Relaxed point defects in TeAlGaO6 (P42nm)

Each is one defect in a periodic cell, named by the atoms that it adds and removes. Nearby atoms may have rearranged, and its site needn't be the most stable one. Unless it was free, the lattice is the bulk crystal's, which may come from another functional.

Ga in place of one O atom (Al10Ga11O59Te10, charge +2, atomic moments summing to 0.8 μB), loosely relaxed in r2SCAN:
90
Lattice="0 4.5058 8.8541 9.0116 -4.5058 0 4.5058 9.0116 0" pbc="T T T"
O 5.746 1.42 0.056
O 3.253 3.117 0.055
Ga 6.738 -2.275 1.474
O 5.379 -0.901 1.497
O 9.828 -0.824 1.52
O 3.556 0.663 1.515
O 8.126 0.83 1.497
Ga 11.168 2.198 1.484
Ga 6.93 2.273 1.47
O 9.838 3.63 1.49
O 5.396 3.712 1.474
O 8.14 5.34 1.488
O 3.659 5.427 1.478
O 12.75 5.385 1.512
Ga 6.781 6.744 1.481
O 5.347 8.133 1.497
Ga 4.07 2.383 1.662
Ga 1.15 1.877 1.78
O 5.731 1.463 2.9
O 7.673 -1.399 2.979
Al 4.523 -0.149 3.02
Al 8.961 0.033 3.011
O 10.302 1.362 3.025
O 7.65 3.158 3.005
O 3.28 3.281 3.028
Al 9.003 4.509 2.979
Al 4.486 4.691 3.04
O 10.38 5.822 2.99
O 5.843 5.909 3.002
O 3.056 7.581 3.003
O 7.681 7.584 3.003
Al 4.349 8.769 2.977
O 12.688 5.372 4.331
O 5.432 8.167 4.339
O 3.672 0.808 4.357
O 8.001 0.889 4.366
Te 2.186 2.189 4.415
Te 6.699 2.292 4.439
O 9.874 3.622 4.406
O 0.842 3.703 4.394
O 5.424 3.713 4.407
O 3.583 5.448 4.444
O 8.099 5.371 4.403
Te 11.283 6.717 4.429
O 9.953 8.092 4.395
Te 11.183 2.235 4.496
Te 6.765 6.745 4.461
Ga 8.968 -0.007 5.864
O 5.859 1.417 5.914
O 3.098 3.072 5.891
O 7.621 3.086 5.925
Ga 4.449 4.487 5.904
Ga 8.987 4.49 5.907
O 5.845 5.935 5.935
O 10.394 5.868 5.905
O 3.095 7.619 5.943
O 7.611 7.603 5.934
O 12.12 7.573 5.915
Ga 4.521 9.004 5.878
Ga 9.001 9.011 5.882
O 10.354 1.405 5.986
O 5.871 10.366 6.018
O 8.069 0.834 7.404
Al 6.773 2.219 7.387
O 0.894 3.574 7.39
O 5.437 3.597 7.403
O 8.044 5.378 7.434
Al 6.708 6.778 7.406
Al 11.205 6.752 7.379
O 5.393 8.147 7.431
O 9.901 8.111 7.408
O 3.54 9.916 7.392
O 8.119 9.894 7.425
Al 6.771 11.238 7.366
O 9.926 3.612 7.457
O 3.582 5.358 7.463
Al 2.267 6.757 7.474
O 3.146 3.09 8.809
O 7.659 3.092 8.824
Te 4.522 4.403 8.834
Te 8.973 4.5 8.844
O 1.29 5.834 8.822
O 10.326 5.864 8.818
O 7.644 7.635 8.797
O 12.1 7.615 8.833
Te 9.015 9.011 8.848
Te 4.491 9.131 8.799
O 5.874 10.417 8.824
O 10.392 10.355 8.825
Te 4.473 13.412 8.793

Ga in place of one O atom (Al10Ga11O59Te10, charge +4, atomic moments summing to 0.8 μB), loosely relaxed in r2SCAN:
90
Lattice="0 4.5058 8.8541 9.0116 -4.5058 0 4.5058 9.0116 0" pbc="T T T"
O 3.131 -1.356 0.006
Te 4.555 0.046 0.033
Te 8.991 -0.039 0.027
Te 4.494 8.943 0.04
Te 4.48 4.476 0.066
Te 9 4.511 0.05
Ga 6.769 -2.276 1.46
O 5.359 -0.865 1.51
O 9.832 -0.922 1.512
O 8.147 0.829 1.507
O 3.65 0.877 1.5
Ga 2.224 2.231 1.451
Ga 11.235 2.25 1.497
Ga 6.788 2.254 1.491
O 5.371 3.646 1.549
O 9.843 3.638 1.521
O 12.692 5.328 1.517
O 8.09 5.371 1.498
O 5.36 8.049 1.491
O 3.635 5.408 1.561
Ga 6.923 6.902 1.6
O 7.623 -1.403 3.016
Al 4.548 0.043 2.974
Al 8.965 -0.045 2.966
O 1.393 1.343 3.011
O 10.364 1.284 3.025
O 5.851 1.382 2.993
O 3.139 3.223 2.95
O 7.639 3.163 3.012
Al 8.981 4.46 3.002
Al 4.549 4.581 2.993
O 10.356 5.801 2.982
O 5.933 5.904 2.997
O 3.115 7.715 3.032
Al 4.524 9.011 3.004
O 7.709 7.719 3.079
O 8.07 0.907 4.32
O 3.689 0.935 4.393
Te 11.248 2.235 4.412
Te 2.37 2.279 4.36
Te 6.701 2.295 4.429
O 9.879 3.578 4.422
O 5.396 3.677 4.405
O 8.151 5.385 4.422
O 3.658 5.459 4.4
Te 11.144 6.742 4.404
O 5.412 8.106 4.384
O 9.884 8.143 4.399
Te 6.816 6.746 4.474
O 0.785 3.481 4.558
O 12.727 5.516 4.56
O 3.188 3.205 5.829
Ga 8.887 0.382 5.858
O 5.891 1.391 5.933
O 7.62 3.056 5.936
Ga 8.998 4.454 5.928
Ga 4.556 4.6 5.908
O 1.424 5.86 5.933
O 10.363 5.911 5.93
O 7.634 7.644 5.943
O 12.006 7.737 5.938
Ga 4.518 8.616 5.924
Ga 9.003 9.027 5.92
O 6.108 10.359 5.931
O 5.925 5.941 5.956
O 3.034 7.563 5.95
Ga 4.522 11.246 6.097
Al 2.599 2.434 7.312
O 3.64 9.979 7.262
Al 6.712 2.266 7.419
O 5.362 3.601 7.434
O 9.89 3.562 7.448
O 8.135 5.387 7.436
Al 2.221 6.721 7.424
Al 6.828 6.748 7.435
O 5.434 8.07 7.446
O 9.854 8.134 7.444
O 8.12 0.871 7.471
O 0.898 3.355 7.461
O 3.614 5.406 7.451
Al 11.075 6.765 7.452
O 8.065 9.927 7.488
O 7.618 3.121 8.821
O 1.377 5.764 8.806
O 10.379 5.822 8.849
O 5.905 5.882 8.837
O 12.121 7.616 8.808
O 3.111 7.678 8.81
O 7.652 7.657 8.847
O 10.366 10.362 8.836

Ga in place of one O atom (Al10Ga11O59Te10, charge -2, atomic moments summing to 0.8 μB), loosely relaxed in r2SCAN:
90
Lattice="0 4.5058 8.8541 9.0116 -4.5058 0 4.5058 9.0116 0" pbc="T T T"
O 8.123 0.94 1.441
Ga 11.209 2.212 1.421
Ga 2.43 2.336 1.408
Ga 6.731 2.303 1.444
O 5.407 3.713 1.443
O 8.049 5.31 1.432
Ga 6.658 -2.309 1.495
O 5.37 -0.828 1.459
O 9.856 -0.831 1.509
O 3.654 0.841 1.516
O 9.798 3.596 1.469
O 3.666 5.387 1.476
Ga 6.777 6.788 1.491
O 5.527 8.154 1.692
O 12.666 5.441 1.84
Ga 9.19 -2.349 2.849
O 7.67 -1.213 2.826
O 10.121 5.878 2.807
O 3.269 3.192 2.912
Al 4.52 4.536 2.933
Al 8.982 4.497 2.922
Al 4.554 -0.039 2.971
Al 8.89 0.231 2.96
O 5.842 1.387 2.964
O 10.316 1.391 2.978
O 7.631 3.167 2.981
O 5.904 5.811 3.008
O 3.072 7.566 2.987
O 7.761 7.576 3.025
Al 4.46 8.617 2.984
O 4.154 9.866 4.243
O 9.729 -0.82 4.274
O 3.709 0.817 4.379
O 8.054 0.976 4.388
Te 2.335 2.176 4.426
Te 6.701 2.293 4.421
O 9.908 3.636 4.379
O 5.379 3.659 4.368
O 8.134 5.325 4.401
O 3.608 5.405 4.372
Te 6.825 6.689 4.439
O 5.482 7.997 4.412
O 9.912 8.158 4.409
Te 11.221 2.222 4.454
Te 11.116 6.661 4.522
Ga 8.908 -0.078 5.848
O 10.403 1.389 5.914
O 5.832 1.451 5.901
O 3.18 3.108 5.894
O 7.549 3.168 5.893
Ga 4.511 4.519 5.885
Ga 8.991 4.466 5.918
O 5.922 5.866 5.928
O 7.657 7.561 5.932
O 3.119 7.667 5.869
Ga 4.64 9.039 5.877
Ga 9.024 8.993 5.911
O 12.038 7.625 6.041
O 10.222 5.906 6.125
O 6.022 10.344 6.054
O 8.097 0.975 7.221
O 0.968 3.629 7.263
Al 6.769 2.226 7.371
O 5.413 3.615 7.431
O 9.867 3.571 7.41
O 8.008 5.33 7.444
O 3.633 5.43 7.389
Al 6.749 6.747 7.396
Al 11.232 6.743 7.441
Al 2.278 6.806 7.379
O 5.437 8.118 7.413
O 9.875 8.115 7.431
O 3.623 9.904 7.364
O 8.127 9.928 7.426
Al 6.77 11.314 7.385
Te 9.046 0.038 8.764
O 7.641 3.067 8.835
O 3.152 3.16 8.808
Te 4.501 4.524 8.843
Te 8.95 4.474 8.846
O 10.326 5.789 8.82
O 5.829 5.906 8.818
O 1.522 5.996 8.802
O 12.048 7.535 8.832
O 7.633 7.635 8.778
O 3.212 7.722 8.767
Te 8.989 9.005 8.847
Te 4.543 9.088 8.817
O 10.389 10.341 8.796
O 5.863 10.462 8.813

Ga in place of one Te atom (Al10Ga11O60Te9, charge -3), loosely relaxed in r2SCAN:
90
Lattice="0 4.5058 8.8541 9.0116 -4.5058 0 4.5058 9.0116 0" pbc="T T T"
Ga 0.001 0.001 0
Te 9.013 -0.01 0.007
Te 8.997 4.542 -0.001
Ga 2.201 2.182 1.414
Ga 11.321 2.325 1.423
Ga 6.847 -2.327 1.47
O 5.402 -0.875 1.49
O 9.864 -0.847 1.51
O 3.691 0.84 1.49
O 8.149 0.863 1.5
Ga 6.765 2.254 1.46
O 5.376 3.644 1.483
O 9.832 3.668 1.496
O 3.659 5.354 1.496
O 8.118 5.385 1.49
O 12.643 5.378 1.541
Ga 6.676 6.84 1.453
O 5.378 8.139 1.54
Al 4.505 9.014 2.861
O 7.645 -1.322 3.023
Al 4.527 -0.018 2.963
Al 9.021 0.011 2.992
O 1.363 1.359 2.997
O 5.876 1.352 2.987
O 10.373 1.372 2.973
O 3.154 3.136 2.959
O 7.654 3.158 2.987
Al 4.503 4.492 2.955
Al 8.998 4.529 2.965
O 5.875 5.829 3.007
O 10.333 5.886 3.018
O 7.69 7.638 3.005
O 3.144 7.651 3.009
O 3.625 0.884 4.365
O 8.141 0.904 4.4
Te 6.772 2.247 4.431
Te 2.253 2.263 4.408
O 0.899 3.636 4.397
O 5.396 3.608 4.367
O 9.892 3.628 4.385
O 3.624 5.377 4.38
O 8.119 5.396 4.396
O 12.625 5.387 4.382
Te 2.252 6.756 4.425
Te 6.753 6.765 4.417
Te 11.269 6.759 4.44
O 5.389 8.117 4.375
O 9.9 8.135 4.4
O 5.874 1.417 5.896
O 10.424 1.405 5.902
O 3.15 3.089 5.886
O 7.599 3.148 5.896
Ga 4.525 4.487 5.89
Ga 9.017 4.516 5.899
O 5.907 5.898 5.91
O 10.397 5.912 5.931
O 3.118 7.607 5.918
O 7.612 7.617 5.91
O 12.107 7.614 5.912
Ga 4.505 9.008 5.872
Ga 8.995 9.032 5.892
O 5.924 10.379 5.882
Ga 9.014 -0.001 6.034
O 8.091 0.928 7.375
Al 6.831 2.189 7.394
O 0.928 3.582 7.374
O 5.438 3.599 7.406
O 9.911 3.625 7.403
O 3.654 5.395 7.405
O 8.106 5.411 7.418
Al 2.232 6.72 7.426
Al 6.76 6.76 7.393
Al 11.29 6.801 7.433
O 5.414 8.109 7.404
O 9.867 8.125 7.411
O 3.61 9.895 7.391
O 8.086 9.922 7.405
Al 6.692 11.33 7.379
O 3.18 3.116 8.803
O 7.634 3.174 8.814
Te 4.527 4.473 8.85
O 1.414 5.906 8.796
O 5.882 5.867 8.811
O 10.351 5.854 8.819
O 12.106 7.612 8.801
O 3.171 7.666 8.81
O 7.641 7.654 8.811
Te 4.509 9.024 8.843
O 5.889 10.346 8.802
O 10.343 10.406 8.813

Ga in place of one Te atom (Al10Ga11O60Te9, charge -2, atomic moments summing to 0.8 μB), loosely relaxed in r2SCAN:
90
Lattice="0 4.5058 8.8541 9.0116 -4.5058 0 4.5058 9.0116 0" pbc="T T T"
Te 9.01 -0.006 0.005
Te 8.997 4.535 0.001
Ga 4.51 9.012 0.013
Ga 2.22 2.204 1.426
Ga 11.301 2.304 1.432
Ga 6.829 -2.316 1.47
O 5.394 -0.873 1.488
O 9.866 -0.853 1.5
O 3.678 0.843 1.486
O 8.149 0.859 1.496
Ga 6.764 2.254 1.462
O 5.374 3.648 1.484
O 9.844 3.665 1.491
O 3.656 5.361 1.489
O 8.125 5.381 1.489
O 12.647 5.374 1.535
Ga 6.695 6.824 1.458
O 5.379 8.143 1.535
Al 4.506 9.014 2.885
O 7.648 -1.331 3.014
Al 4.523 -0.014 2.964
Al 9.018 0.007 2.986
O 1.361 1.36 2.991
O 5.871 1.352 2.987
O 10.37 1.367 2.975
O 3.154 3.143 2.965
O 7.657 3.155 2.987
Al 4.505 4.499 2.958
Al 9.001 4.524 2.966
O 5.872 5.839 3.004
O 10.341 5.879 3.012
O 7.684 7.642 3.003
O 3.146 7.653 2.999
O 3.623 0.886 4.37
O 8.138 0.899 4.398
Te 6.77 2.248 4.427
Te 2.253 2.262 4.41
Te 11.264 2.251 4.422
O 0.896 3.632 4.395
O 5.396 3.611 4.373
O 9.895 3.626 4.385
O 3.621 5.381 4.382
O 8.118 5.393 4.394
O 12.628 5.39 4.384
Te 6.754 6.764 4.42
Te 11.27 6.759 4.435
O 5.392 8.122 4.379
O 9.902 8.132 4.398
O 5.885 1.409 5.902
O 10.419 1.404 5.907
O 3.138 3.098 5.892
O 7.607 3.134 5.902
Ga 4.522 4.494 5.89
Ga 9.015 4.514 5.897
O 5.903 5.901 5.912
O 10.399 5.909 5.926
O 3.117 7.611 5.914
O 7.615 7.616 5.912
O 12.113 7.615 5.917
Ga 4.507 9.01 5.875
Ga 9 9.025 5.891
O 5.916 10.391 5.89
Ga 9.015 -0.001 5.996
O 8.096 0.921 7.387
Al 6.808 2.209 7.394
O 0.923 3.589 7.384
O 5.43 3.602 7.406
O 9.912 3.62 7.41
O 3.641 5.397 7.411
O 8.108 5.407 7.418
Al 2.245 6.737 7.412
Al 6.759 6.76 7.393
Al 11.277 6.784 7.419
O 5.412 8.114 7.406
O 9.882 8.123 7.417
O 3.61 9.901 7.401
O 8.094 9.918 7.406
Al 6.713 11.312 7.381
O 3.17 3.123 8.803
O 7.639 3.161 8.812
O 1.402 5.898 8.79
O 5.879 5.869 8.812
O 10.355 5.859 8.817
O 12.12 7.622 8.795
O 3.167 7.662 8.81
O 7.642 7.652 8.811
Te 4.512 9.021 8.847
O 5.884 10.359 8.802
O 10.353 10.397 8.81
Te 4.525 4.48 8.851

Al in place of one O atom (Al11Ga10O59Te10, charge +1), loosely relaxed in r2SCAN:
90
Lattice="0 4.5058 8.8541 9.0116 -4.5058 0 4.5058 9.0116 0" pbc="T T T"
Te 9.037 -4.38 0.017
Te 4.543 0.04 0.021
Te 8.974 -0.023 0.026
O 10.284 1.402 0.023
Te 9.021 4.49 0.017
Te 4.613 4.494 0.102
O 5.347 8.079 1.404
Ga 6.727 -2.253 1.461
O 5.364 -0.875 1.496
O 9.868 -0.83 1.488
O 3.663 0.842 1.488
O 8.116 0.835 1.504
Ga 11.305 2.2 1.481
Ga 2.29 2.306 1.452
Ga 6.775 2.255 1.496
O 9.922 3.661 1.475
O 12.576 5.296 1.471
O 8.109 5.351 1.471
O 5.332 3.549 1.625
O 3.553 5.297 1.616
Ga 6.876 6.874 1.575
O 1.308 1.293 2.719
O 7.683 -1.399 2.964
Al 4.574 0.009 2.991
Al 9.001 0.021 2.973
O 5.88 1.355 2.989
O 10.324 1.419 2.998
O 3.104 3.106 3.018
O 7.676 3.155 2.998
Al 4.431 4.466 3.013
Al 9.018 4.482 2.978
O 10.384 5.831 2.984
O 5.87 5.918 2.968
O 7.738 7.65 3.043
O 3.174 7.681 2.986
Al 4.541 9.003 2.954
O 3.735 0.821 4.364
O 8.05 0.93 4.363
Te 2.141 2.135 4.37
Te 6.714 2.289 4.423
Te 11.273 2.269 4.411
O 9.917 3.634 4.395
O 5.406 3.668 4.393
O 0.813 3.757 4.396
O 3.619 5.426 4.401
O 8.116 5.362 4.377
O 12.72 5.401 4.431
Te 11.313 6.717 4.404
O 10.026 8.113 4.403
O 5.472 8.176 4.399
Te 6.786 6.735 4.452
Ga 9.023 0.23 5.8
O 10.313 5.915 5.832
Ga 9.033 9.007 5.849
O 5.893 1.414 5.932
O 10.421 1.48 5.943
O 7.602 3.108 5.928
O 3.201 3.165 5.888
Ga 4.491 4.532 5.9
Ga 8.979 4.462 5.888
O 5.918 5.871 5.912
O 3.127 7.61 5.896
O 7.653 7.586 5.929
O 12.201 7.566 5.985
Ga 4.566 8.861 5.955
O 5.728 10.408 6.684
Al 4.348 11.314 7.181
O 3.348 9.871 7.309
Al 7.126 11.364 7.29
O 8.106 0.912 7.4
Al 6.727 2.262 7.391
O 0.94 3.691 7.438
O 9.925 3.653 7.432
O 8.127 5.403 7.425
Al 10.911 6.627 7.376
Al 6.76 6.741 7.4
Al 2.306 6.833 7.402
O 5.35 7.926 7.404
O 9.903 8.119 7.411
O 8.146 9.883 7.436
O 5.389 3.606 7.452
O 3.608 5.412 7.457
O 12.337 7.517 8.644
O 3.129 3.096 8.842
O 7.643 3.104 8.813
O 5.926 5.845 8.839
O 1.374 5.935 8.782
O 3.179 7.685 8.834
O 7.642 7.659 8.825
O 10.365 10.368 8.808

Al in place of one O atom (Al11Ga10O59Te10, charge +3), loosely relaxed in r2SCAN:
90
Lattice="0 4.5058 8.8541 9.0116 -4.5058 0 4.5058 9.0116 0" pbc="T T T"
O 3.154 -1.398 0.016
Te 8.976 -0.038 0.021
Te 0.026 0.058 0.047
Te 4.543 0.052 0.037
O 10.325 1.364 0.008
Te 9.004 4.496 0.04
Te 4.638 4.53 0.081
Ga 6.723 -2.252 1.462
O 9.861 -0.875 1.495
O 5.365 -0.843 1.511
O 8.116 0.818 1.5
O 3.631 0.858 1.509
Ga 6.768 2.248 1.5
Ga 11.286 2.179 1.488
Ga 2.309 2.321 1.458
O 9.915 3.648 1.483
O 8.099 5.346 1.492
O 12.623 5.317 1.5
O 5.378 8.118 1.474
O 5.37 3.591 1.599
O 3.593 5.325 1.589
Ga 6.891 6.878 1.593
O 7.666 -1.402 2.988
Al 4.527 0.033 3.001
Al 8.987 -0.015 2.957
O 10.325 1.347 3.013
O 1.327 1.369 2.994
O 5.823 1.375 3.02
O 7.675 3.127 3.008
O 3.144 3.157 3.01
Al 4.506 4.528 2.997
Al 9.01 4.466 2.989
O 10.344 5.847 2.978
O 5.894 5.912 2.978
O 3.146 7.655 2.988
Al 4.498 8.994 2.996
O 7.731 7.678 3.063
O 8.053 0.884 4.343
O 3.552 0.887 4.436
Te 11.254 2.24 4.409
Te 2.225 2.279 4.397
Te 6.714 2.283 4.43
O 0.857 3.635 4.435
O 9.909 3.613 4.408
O 5.414 3.675 4.408
O 3.625 5.416 4.404
O 8.116 5.354 4.394
O 12.638 5.374 4.429
Te 11.255 6.72 4.398
O 5.442 8.132 4.383
O 9.965 8.151 4.41
Te 6.799 6.739 4.459
Ga 8.97 0.265 5.811
O 3.177 3.153 5.823
O 5.868 1.406 5.931
O 10.417 1.411 5.943
O 7.617 3.065 5.937
Ga 8.982 4.459 5.903
Ga 4.542 4.582 5.897
O 5.928 5.902 5.932
O 10.319 5.941 5.87
O 3.088 7.555 5.914
O 7.664 7.598 5.927
O 12.197 7.604 5.949
Ga 4.496 8.765 5.888
Ga 9.01 9.006 5.888
O 5.825 10.527 6.067
Al 4.416 11.292 6.958
O 3.466 9.875 7.243
Al 2.645 2.409 7.314
O 8.137 0.874 7.427
Al 6.715 2.256 7.402
O 5.354 3.598 7.438
O 9.92 3.619 7.437
O 3.588 5.38 7.449
O 8.123 5.392 7.431
Al 10.952 6.68 7.403
Al 2.285 6.799 7.424
Al 6.78 6.765 7.406
O 5.415 8.035 7.363
O 9.892 8.142 7.43
O 1.012 3.548 7.478
O 8.064 9.89 7.457
O 12.352 7.5 8.62
O 7.63 3.098 8.812
O 1.384 5.883 8.826
O 5.896 5.881 8.83
O 7.652 7.648 8.835
O 3.207 7.695 8.818
O 10.35 10.37 8.815

Al in place of one O atom (Al11Ga10O59Te10, charge +5), loosely relaxed in r2SCAN:
90
Lattice="0 4.5058 8.8541 9.0116 -4.5058 0 4.5058 9.0116 0" pbc="T T T"
Te 8.993 -0.06 0.024
Te 4.552 0.041 0.029
Te 4.335 4.372 0.034
Te 8.989 4.532 0.049
Te 4.476 8.919 0.032
O 5.395 3.734 1.449
O 3.716 5.465 1.438
Ga 6.769 -2.282 1.473
O 5.363 -0.86 1.51
O 9.83 -0.944 1.513
O 8.16 0.82 1.505
O 3.642 0.873 1.496
Ga 2.161 2.153 1.464
Ga 6.819 2.242 1.482
Ga 11.192 2.274 1.493
O 9.826 3.649 1.524
O 12.701 5.326 1.519
O 8.091 5.387 1.503
O 5.356 8.033 1.48
Ga 6.942 6.925 1.608
O 3.135 3.234 2.926
O 7.636 -1.418 3.033
Al 8.965 -0.054 2.965
Al 4.557 0.047 2.975
O 1.383 1.333 3.029
O 10.393 1.268 3.012
O 5.838 1.412 2.972
O 7.626 3.178 3.001
Al 8.979 4.471 3.007
Al 4.572 4.602 2.978
O 10.375 5.792 3.009
O 5.946 5.909 2.998
O 3.12 7.714 3.021
Al 4.534 8.996 2.994
O 7.722 7.724 3.093
O 8.06 0.904 4.305
O 3.689 0.942 4.392
Te 11.26 2.238 4.409
Te 2.38 2.289 4.359
Te 6.696 2.304 4.423
O 9.883 3.566 4.418
O 5.396 3.691 4.39
O 8.159 5.388 4.441
O 3.67 5.466 4.379
Te 11.153 6.744 4.429
O 5.418 8.098 4.376
O 9.904 8.153 4.418
Te 6.825 6.746 4.481
O 0.757 3.439 4.606
O 12.772 5.553 4.654
O 3.187 3.212 5.828
Ga 8.853 0.388 5.852
O 5.887 1.401 5.928
O 7.623 3.054 5.928
Ga 9.012 4.442 5.931
Ga 4.562 4.605 5.903
O 1.42 5.839 5.907
Ga 4.554 8.63 5.907
Ga 8.996 9.043 5.924
O 6.068 10.38 5.927
O 10.396 5.896 5.961
O 5.91 5.974 5.976
O 3.054 7.568 5.962
O 7.619 7.66 5.958
O 12.064 7.681 5.983
Al 4.554 11.262 6.07
Al 2.579 2.44 7.304
Al 6.709 2.27 7.418
O 9.882 3.534 7.442
O 5.37 3.612 7.43
O 3.613 5.405 7.443
O 8.144 5.376 7.438
Al 2.181 6.664 7.391
Al 6.861 6.733 7.447
O 9.841 8.15 7.444
O 3.765 10.015 7.381
O 5.356 12.307 7.437
O 8.114 0.87 7.47
Al 11.061 6.803 7.465
O 5.445 8.172 7.516
O 8.046 9.936 7.489
O 7.615 3.116 8.827
O 1.364 5.719 8.787
O 10.401 5.794 8.844
O 5.887 5.909 8.834
O 3.022 7.602 8.802
O 7.668 7.65 8.847
O 12.073 7.642 8.821
O 10.364 10.368 8.84
O 3.121 3.158 8.85

Al in place of one O atom (Al11Ga10O59Te10, charge -1), loosely relaxed in r2SCAN:
90
Lattice="0 4.5058 8.8541 9.0116 -4.5058 0 4.5058 9.0116 0" pbc="T T T"
O 3.261 -1.315 0.008
Te 4.558 0.046 0.012
Te 9.209 4.689 0.047
Te 4.191 4.519 0.13
O 8.163 0.943 1.433
O 5.331 8.06 1.426
Ga 6.856 -2.172 1.47
O 5.419 -0.823 1.486
O 9.864 -0.82 1.488
O 3.685 0.885 1.476
Ga 2.204 2.201 1.507
Ga 6.695 2.333 1.459
Ga 11.245 2.299 1.473
O 9.906 3.683 1.506
O 12.643 5.319 1.455
Ga 6.813 6.728 1.492
O 5.255 3.602 1.639
O 3.456 5.343 1.714
O 8.209 5.449 1.684
O 1.306 1.278 2.839
Al 4.524 0.023 2.946
Al 4.521 8.989 2.915
O 7.678 -1.317 2.957
Al 8.991 0.054 2.95
O 5.9 1.351 2.966
O 10.282 1.436 2.974
O 7.651 3.182 2.983
Al 4.416 4.429 3.045
Al 9.005 4.536 3.003
O 5.824 5.872 3
O 10.429 5.86 2.961
O 3.131 7.683 3.013
O 7.631 7.704 2.981
O 3.045 3.082 3.069
O 3.706 0.873 4.306
O 0.828 3.707 4.318
O 12.677 5.428 4.342
O 9.927 8.116 4.324
O 8.092 0.942 4.363
Te 11.223 2.232 4.409
Te 6.739 2.277 4.406
O 5.366 3.612 4.414
O 9.901 3.635 4.386
O 3.601 5.431 4.397
O 8.126 5.408 4.396
Te 6.758 6.771 4.394
Te 11.28 6.773 4.386
O 5.388 8.157 4.387
Te 2.115 2.117 4.483
Ga 9 0.006 5.817
O 10.384 5.921 5.839
O 12.107 7.677 5.835
Ga 4.308 8.916 5.845
Ga 9.05 9.021 5.813
O 5.915 1.434 5.926
O 10.359 1.395 5.902
O 7.631 3.144 5.888
O 3.049 3.315 5.899
Ga 4.479 4.518 5.896
Ga 9.029 4.521 5.873
O 5.909 5.83 5.855
O 7.666 7.54 5.887
O 3.039 7.559 5.919
O 7.693 10.034 6.831
O 5.487 8.103 7.115
O 3.566 10.011 7.154
Al 6.746 6.565 7.304
Al 11.26 6.791 7.29
O 9.968 8.134 7.314
O 8.13 0.888 7.374
Al 6.842 2.311 7.359
Al 2.425 2.612 7.406
O 0.884 3.588 7.364
O 5.438 3.636 7.42
O 9.909 3.618 7.395
O 3.613 5.431 7.438
O 8.152 5.405 7.398
Al 2.176 6.703 7.39
Al 6.727 9.057 7.856
O 7.407 7.663 8.691
O 6.162 10.466 8.71
O 6.092 1.473 8.823
O 7.711 3.198 8.79
O 1.329 5.808 8.791
O 5.868 5.887 8.78
O 10.436 5.874 8.774
O 2.971 7.562 8.829
O 12.149 7.611 8.779
Te 13.496 8.981 8.822
Te 9.055 4.541 8.851

Al in place of one O atom (Al11Ga10O59Te10, charge -3), loosely relaxed in r2SCAN:
90
Lattice="0 4.5058 8.8541 9.0116 -4.5058 0 4.5058 9.0116 0" pbc="T T T"
Te 4.543 0.039 0.008
Te 4.247 4.577 0.097
Te 9.191 4.611 0.053
O 8.172 0.919 1.439
O 12.635 5.335 1.447
Ga 6.811 6.659 1.426
O 5.306 8.052 1.406
Ga 6.824 -2.179 1.461
O 5.418 -0.817 1.469
O 9.865 -0.837 1.49
O 3.721 0.952 1.453
Ga 2.244 2.236 1.503
Ga 6.651 2.322 1.485
Ga 11.27 2.264 1.479
O 9.921 3.638 1.515
O 5.207 3.589 1.605
O 8.237 5.393 1.655
O 3.433 5.322 1.751
O 7.635 7.746 2.73
O 1.304 1.311 2.825
O 7.625 -1.283 2.946
Al 4.46 -0.006 2.914
Al 8.98 0.043 2.95
O 5.832 5.859 2.936
O 10.413 5.858 2.94
Al 4.498 9.023 2.914
O 5.881 1.329 2.991
O 10.278 1.408 2.986
O 7.649 3.15 2.977
Al 4.45 4.476 3.024
Al 9.024 4.5 3.005
O 3.111 7.691 3.001
O 3.067 3.089 3.085
O 3.661 0.815 4.307
O 0.803 3.682 4.31
O 12.623 5.486 4.315
Te 6.808 6.83 4.344
O 9.837 8.073 4.328
O 8.097 0.945 4.364
Te 11.241 2.211 4.403
Te 6.74 2.278 4.412
O 5.374 3.612 4.403
O 9.927 3.59 4.39
O 8.192 5.295 4.381
O 3.647 5.459 4.397
Te 11.239 6.784 4.376
O 5.271 8.275 4.371
Te 2.132 2.127 4.468
Ga 9.003 0.001 5.812
O 12.08 7.708 5.808
Ga 4.283 8.924 5.82
O 5.926 1.411 5.912
O 10.373 1.372 5.906
O 7.626 3.115 5.911
O 3.01 3.402 5.862
Ga 4.52 4.546 5.909
Ga 9.022 4.507 5.863
O 10.372 5.934 5.852
O 3.023 7.554 5.927
Ga 9.062 9.008 5.853
O 5.902 5.795 5.997
O 7.655 7.81 6.403
O 7.844 10.209 6.83
O 3.581 10.047 7.102
O 5.359 8.153 7.248
Al 11.284 6.791 7.288
O 8.126 0.882 7.38
Al 6.814 2.286 7.372
Al 2.439 2.635 7.381
O 0.869 3.575 7.362
O 5.395 3.57 7.443
O 9.908 3.601 7.391
O 8.177 5.391 7.418
Al 6.76 6.534 7.365
Al 2.192 6.705 7.396
O 10.093 8.169 7.352
O 3.599 5.433 7.457
Al 6.883 8.97 7.611
O 6.246 10.364 8.613
O 3.206 3.234 8.85
O 7.707 3.179 8.788
O 1.332 5.818 8.794
O 5.886 5.838 8.808
O 10.448 5.857 8.772
O 2.998 7.604 8.807
O 12.177 7.586 8.787
O 7.356 7.662 8.817
Te 13.495 8.981 8.827
O 10.556 10.455 8.83
Te 9.063 4.524 8.853
